Relaxed structures: Pnma SrNbO3(100) on C2/m Pt3Si(10-1)

1 cell of SrNbO3(100) on 1 of Pt3Si(10-1), with [001] along [101]; the film is strained by −1.2% and −2.6% in the plane and +1.7% along its normal. The learned potential PET-MAD placed the film on the substrate, for up to three pairs of terminations. DFT then relaxed up to 6 Å on each side of the interface, with the rest of the substrate held and the rest of the film rigid, and the same atoms of each slab alone.

The interface (10 Nb, 30 O, 30 Pt, 10 Si and 10 Sr atoms), relaxed in r2SCAN+rVV10:
90
Lattice="5.6169 0 0 0 7.8436 0 0 0 43.2" pbc="T T F"
Si 1.354 0.005 7.618
Pt 4.104 3.924 7.975
Pt 5.363 1.477 8.534
Pt 2.572 1.789 8.492
Pt 2.57 6.06 8.489
Pt 5.363 6.37 8.533
Pt 0.974 3.924 9.351
Si 3.782 0 9.558
Si 4.286 3.925 10.18
Pt 1.406 0.005 10.447
Pt 2.628 2.501 11.213
Pt 2.629 5.349 11.211
Pt 5.458 2.131 11.256
Pt 5.459 5.72 11.256
Pt 3.834 0.003 11.934
Si 1.048 3.926 12.343
Si 1.452 0 12.779
Pt 4.253 3.922 13.126
Pt 5.483 1.44 13.906
Pt 2.674 1.778 13.906
Pt 2.674 6.065 13.906
Pt 5.483 6.404 13.906
Pt 1.095 3.922 14.685
Si 3.898 0 14.995
Si 4.332 3.921 15.5
Pt 1.53 0 15.832
Pt 5.554 2.146 16.586
Pt 2.734 2.512 16.599
Pt 2.734 5.331 16.598
Pt 5.554 5.697 16.586
Pt 3.952 0 17.323
Si 1.081 3.922 17.646
Si 1.499 7.842 18.17
Pt 5.567 1.552 19.275
Pt 2.73 1.741 19.326
Pt 2.731 6.1 19.326
Pt 5.567 6.289 19.276
Pt 4.168 3.92 19.669
Pt 1.267 3.92 19.909
Si 4.054 7.842 20.097
Nb 4.273 2.247 21.735
Nb 4.273 5.593 21.735
Sr 1.399 7.842 21.754
O 3.983 7.842 21.796
O 4.877 3.92 22.463
O 0.018 1.623 23.121
O 2.85 2.098 23.081
O 2.85 5.743 23.081
O 0.018 6.217 23.121
Nb 1.418 1.969 24.489
Nb 1.419 5.872 24.489
Sr 4.227 7.842 24.484
O 1.191 3.92 24.629
O 1.696 7.842 24.591
Sr 4.183 3.92 24.705
O 2.844 2.138 25.923
O 2.845 5.703 25.922
O 0.051 1.813 26.001
O 0.052 6.027 26.001
Sr 1.418 3.921 27.305
Nb 4.21 1.959 27.395
O 4.465 3.92 27.428
Nb 4.211 5.881 27.394
O 3.955 7.842 27.359
Sr 1.386 0 27.485
O 2.698 2.14 28.732
O 2.698 5.701 28.732
O 5.505 1.775 28.944
O 5.507 6.066 28.942
O 1.692 -0.001 30.087
Sr 4.176 3.922 30.189
Nb 1.403 1.934 30.278
Nb 1.403 5.908 30.276
Sr 4.224 -0.001 30.381
O 1.146 3.921 30.379
O 2.988 2.078 31.526
O 2.986 5.764 31.528
O 0.165 1.602 31.825
O 0.161 6.233 31.82
O 4.498 3.921 32.817
Sr 1.396 3.922 33.093
O 3.89 0.002 33.16
Nb 4.234 1.951 33.167
Nb 4.231 5.898 33.168
Sr 1.358 0.001 33.764
O 2.813 2.326 34.373
O 2.815 5.51 34.377
O 5.548 2.096 34.54
O 5.546 5.743 34.538
Sr 4.237 3.92 35.603

The strained slab of Pnma SrNbO3(100) alone (10 Nb, 30 O and 10 Sr atoms), relaxed in r2SCAN+rVV10:
50
Lattice="5.6169 0 0 0 7.8436 0 0 0 28" pbc="T T F"
O 3.361 1.579 6.416
O 5.136 4.002 6.736
Sr 1.754 0.253 7.552
Nb 4.356 2.47 7.626
Nb 4.463 5.391 7.867
O 0.201 6.474 8.706
O 0.131 1.748 8.852
O 2.984 6.016 8.932
O 3.071 1.884 9.11
O 1.292 3.92 10.34
Nb 1.405 5.881 10.337
Sr 4.27 0.012 10.439
Nb 1.459 1.968 10.389
O 1.636 0.01 10.534
Sr 4.207 3.849 10.654
O 0.007 1.874 11.815
O 2.803 5.7 11.776
O 0.008 5.965 11.789
O 2.785 2.149 11.861
O 3.945 0 13.236
Sr 1.408 3.923 13.182
Nb 4.2 1.961 13.272
O 4.455 3.921 13.305
Nb 4.201 5.883 13.271
Sr 1.376 0.001 13.363
O 2.688 2.141 14.609
O 2.688 5.702 14.609
O 5.495 1.776 14.821
O 5.497 6.067 14.819
O 1.682 0.001 15.964
Sr 4.167 3.923 16.066
Nb 1.393 1.936 16.155
Nb 1.393 5.91 16.154
Sr 4.215 0.001 16.258
O 1.136 3.923 16.256
O 2.978 2.08 17.403
O 2.976 5.766 17.405
O 0.155 1.604 17.702
O 0.151 6.235 17.697
O 4.488 3.923 18.694
O 3.88 0.003 19.037
Nb 4.224 1.953 19.044
Sr 1.386 3.924 18.97
Nb 4.221 5.9 19.045
Sr 1.348 0.003 19.641
O 2.803 2.328 20.25
O 2.805 5.511 20.254
O 5.538 2.097 20.417
O 5.537 5.744 20.416
Sr 4.227 3.921 21.48

The interface (10 Nb, 30 O, 30 Pt, 10 Si and 10 Sr atoms), relaxed in r2SCAN+rVV10:
90
Lattice="5.6169 0 0 0 7.8436 0 0 0 40.96" pbc="T T F"
Si 1.354 0.005 6.788
Pt 4.104 3.924 7.145
Pt 5.363 1.477 7.704
Pt 2.572 1.789 7.662
Pt 2.57 6.06 7.659
Pt 5.363 6.37 7.703
Pt 0.974 3.924 8.521
Si 3.782 0 8.728
Si 4.286 3.925 9.35
Pt 1.406 0.005 9.617
Pt 5.458 2.131 10.426
Pt 2.628 2.501 10.382
Pt 2.629 5.349 10.381
Pt 5.459 5.72 10.425
Pt 3.834 0.003 11.104
Si 1.048 3.926 11.513
Si 1.452 0 11.949
Pt 4.253 3.922 12.296
Pt 5.483 1.44 13.076
Pt 2.674 1.778 13.076
Pt 2.674 6.065 13.076
Pt 5.483 6.404 13.076
Pt 1.095 3.922 13.855
Si 3.855 7.841 14.189
Si 4.407 3.913 14.635
Pt 1.46 7.838 15.045
Pt 2.891 2.383 15.642
Pt 2.888 5.439 15.624
Pt 0.076 2.282 15.963
Pt 0.048 5.551 15.985
Pt 4.082 7.811 16.51
Si 1.551 3.933 16.962
Si 0.73 0.115 17.365
Pt 3.936 3.902 17.649
Pt 2.016 6.109 18.127
Pt 1.992 1.921 18.293
Pt 4.874 1.572 18.78
Si 3.124 7.839 19.186
Pt 5.256 6.725 19.285
Pt 0.34 4.111 19.36
O 2.89 3.861 20.742
O 2.728 0.076 20.84
Nb 4.557 3.931 21.391
Sr 1.672 2.036 21.63
Sr 1.791 5.83 21.596
Nb 4.592 7.822 21.574
O 4.711 1.97 21.914
O 4.315 5.836 21.998
O 0.51 7.694 22.883
O 0.465 4.058 22.972
O 3.344 0.085 23.36
O 3.274 3.758 23.399
Sr 4.558 5.833 24.418
O 1.451 1.936 24.523
Sr 4.54 1.955 24.525
Nb 1.742 3.894 24.486
Nb 1.761 7.832 24.496
O 1.909 5.864 24.593
O 0.221 4.075 25.88
O 0.221 7.65 25.853
O 3.011 0.166 26.066
O 3.009 3.718 26.068
Sr 1.699 5.864 27.314
O 4.777 1.942 27.376
Nb 4.522 3.903 27.405
O 4.267 5.863 27.43
Nb 4.523 7.824 27.404
Sr 1.73 1.942 27.496
O 0.418 4.086 28.742
O 0.419 7.641 28.741
O 3.227 0.161 28.952
O 3.228 3.723 28.955
Sr 4.51 5.862 30.128
O 1.454 1.943 30.253
Nb 1.713 3.9 30.305
O 1.966 5.865 30.316
Nb 1.713 7.829 30.304
Sr 4.48 1.941 30.447
O 0.082 4.113 31.495
O 0.079 7.614 31.492
O 2.955 0.138 31.887
O 2.957 3.747 31.888
O 4.732 1.943 33.073
Sr 1.797 5.862 33.058
Nb 4.726 3.935 33.207
Nb 4.727 7.793 33.205
O 4.21 5.866 33.346
Sr 1.886 1.944 33.451
O 0.633 3.982 34.227
O 0.634 7.747 34.224

The strained slab of Pnma SrNbO3(100) alone (10 Nb, 30 O and 10 Sr atoms), relaxed in r2SCAN+rVV10:
50
Lattice="5.6169 0 0 0 7.8436 0 0 0 26.88" pbc="T T F"
O 2.805 0.045 6.667
O 2.805 3.875 6.667
Sr 1.59 5.883 7.529
O 4.803 1.96 7.591
Nb 4.353 0.027 7.664
Nb 4.353 3.896 7.665
O 4.504 5.882 7.712
Sr 1.653 1.962 7.785
O 0.484 4.048 8.973
O 0.484 7.715 8.973
O 3.383 0.158 9.368
O 3.382 3.758 9.368
Sr 4.59 5.881 10.435
O 1.504 1.959 10.511
Nb 1.744 3.92 10.546
Nb 1.744 7.842 10.545
O 1.978 5.881 10.554
Sr 4.561 1.959 10.715
O 0.224 4.097 11.898
O 0.226 7.665 11.897
O 3.026 0.183 12.104
O 3.024 3.735 12.105
O 4.793 1.959 13.414
Nb 4.538 3.921 13.442
Sr 1.714 5.882 13.351
Nb 4.538 7.841 13.441
Sr 1.745 1.959 13.533
O 4.282 5.881 13.468
O 0.433 4.104 14.78
O 0.435 7.658 14.778
O 3.242 0.178 14.989
O 3.243 3.74 14.992
Sr 4.526 5.879 16.166
Nb 1.728 0.003 16.342
O 1.47 1.961 16.29
Nb 1.729 3.918 16.342
O 1.981 5.882 16.353
Sr 4.495 1.958 16.484
O 0.097 4.13 17.533
O 0.095 7.631 17.529
O 2.97 0.156 17.925
O 2.973 3.764 17.926
O 4.747 1.96 19.11
Sr 1.812 5.879 19.096
Nb 4.742 3.952 19.245
Nb 4.743 7.811 19.242
O 4.226 5.883 19.384
Sr 1.901 1.961 19.488
O 0.649 3.999 20.264
O 0.65 7.764 20.261

The interface (10 Nb, 30 O, 30 Pt, 10 Si and 10 Sr atoms), relaxed in r2SCAN+rVV10:
90
Lattice="5.6169 0 0 0 7.8436 0 0 0 43.2" pbc="T T F"
Si 1.354 0.005 7.465
Pt 4.104 3.924 7.823
Pt 2.572 1.789 8.339
Pt 2.57 6.06 8.336
Pt 5.363 1.477 8.381
Pt 5.363 6.37 8.38
Pt 0.974 3.924 9.198
Si 3.782 0 9.405
Si 4.286 3.925 10.027
Pt 1.406 0.005 10.295
Pt 5.458 2.131 11.104
Pt 2.628 2.501 11.06
Pt 2.629 5.349 11.058
Pt 5.459 5.72 11.103
Pt 3.834 0.003 11.782
Si 1.048 3.926 12.19
Si 1.452 0 12.626
Pt 4.253 3.922 12.974
Pt 5.483 1.44 13.753
Pt 2.674 1.778 13.753
Pt 2.674 6.065 13.753
Pt 5.483 6.404 13.753
Pt 1.095 3.922 14.533
Si 3.892 0 14.874
Si 4.314 3.922 15.317
Pt 1.536 0 15.714
Pt 5.521 2.107 16.397
Pt 2.72 2.491 16.44
Pt 2.72 5.354 16.439
Pt 5.521 5.739 16.397
Pt 3.965 0.001 17.245
Si 1.082 3.923 17.444
Si 1.604 0.003 18.087
Pt 4.404 3.923 18.234
Pt 0.04 1.49 19.144
Pt 0.04 6.358 19.142
Pt 2.815 1.82 19.174
Pt 2.814 6.028 19.171
Pt 1.27 3.924 19.709
Si 4.031 0.001 19.995
Sr 4.116 3.933 21.359
Sr 1.341 0.019 22.023
O 5.512 2.041 22.898
O 2.734 2.262 22.926
O 2.734 5.611 22.925
O 5.514 5.836 22.899
Nb 4.121 1.945 24.081
Sr 1.276 3.938 24.055
Nb 4.122 5.93 24.08
O 3.893 0.016 24.364
O 4.316 3.937 24.496
O 5.525 1.841 25.755
O 5.525 6.033 25.755
O 2.77 2.138 25.853
O 2.77 5.737 25.853
Sr 4.099 0.016 26.951
Nb 1.284 1.965 27.051
Sr 4.109 3.938 27.066
Nb 1.284 5.91 27.051
O 1.065 3.938 27.189
O 1.559 0.016 27.302
O 5.396 1.797 28.453
O 5.396 6.079 28.453
O 2.588 2.162 28.664
O 2.587 5.714 28.666
Sr 1.276 0.017 29.912
O 3.845 0.016 30.028
Nb 4.101 1.976 30.002
O 4.355 3.938 29.974
Nb 4.1 5.899 30.003
Sr 1.308 3.938 30.094
O 5.607 1.784 31.351
O 5.605 6.093 31.353
O 2.804 2.158 31.561
O 2.804 5.714 31.566
Sr 4.121 0.014 32.694
O 1.011 3.938 32.801
O 1.587 0.016 32.936
Nb 1.284 1.989 32.892
Sr 4.087 3.932 32.879
Nb 1.28 5.887 32.895
O 5.381 1.665 34.256
O 5.388 6.208 34.263
O 2.475 2.16 34.577
O 2.464 5.713 34.583
Sr 1.296 0.029 35.495
O 4.488 3.94 35.526
Nb 4.056 2.061 35.584
Nb 4.042 5.835 35.578
O 3.822 0.014 35.76

The strained slab of Pnma SrNbO3(100) alone (10 Nb, 30 O and 10 Sr atoms), relaxed in r2SCAN+rVV10:
50
Lattice="5.6169 0 0 0 7.8436 0 0 0 28" pbc="T T F"
Sr 4.112 3.941 6.97
O 5.445 2.155 8.098
O 5.445 5.724 8.098
O 2.699 2.344 8.253
O 2.699 5.536 8.253
Sr 1.25 0.017 8.832
O 3.829 0.018 9.418
Nb 4.116 1.974 9.443
Nb 4.116 5.906 9.443
Sr 1.265 3.94 9.503
O 4.367 3.939 9.838
O 0.073 1.628 10.807
O 0.073 6.25 10.807
O 2.897 2.065 11.11
O 2.896 5.813 11.11
Sr 4.12 0.017 12.229
O 1.05 3.939 12.232
Nb 1.301 1.948 12.335
Nb 1.301 5.93 12.336
Sr 4.083 3.939 12.414
O 1.591 0.017 12.553
O 5.398 1.798 13.673
O 5.398 6.08 13.673
O 2.591 2.163 13.884
O 2.589 5.715 13.886
Sr 1.279 0.018 15.132
O 3.847 0.017 15.248
Nb 4.103 1.978 15.222
O 4.357 3.939 15.194
Nb 4.102 5.901 15.223
Sr 1.31 3.939 15.314
O 5.609 1.785 16.571
O 5.607 6.095 16.573
O 2.807 2.159 16.781
O 2.806 5.715 16.786
Sr 4.123 0.015 17.914
O 1.013 3.94 18.021
Nb 1.286 1.99 18.113
Sr 4.089 3.933 18.099
Nb 1.283 5.888 18.115
O 1.589 0.017 18.156
O 5.383 1.666 19.476
O 5.39 6.209 19.483
O 2.478 2.161 19.797
O 2.466 5.714 19.803
Sr 1.298 0.03 20.715
O 4.49 3.941 20.746
Nb 4.058 2.062 20.805
Nb 4.044 5.836 20.798
O 3.824 0.015 20.98
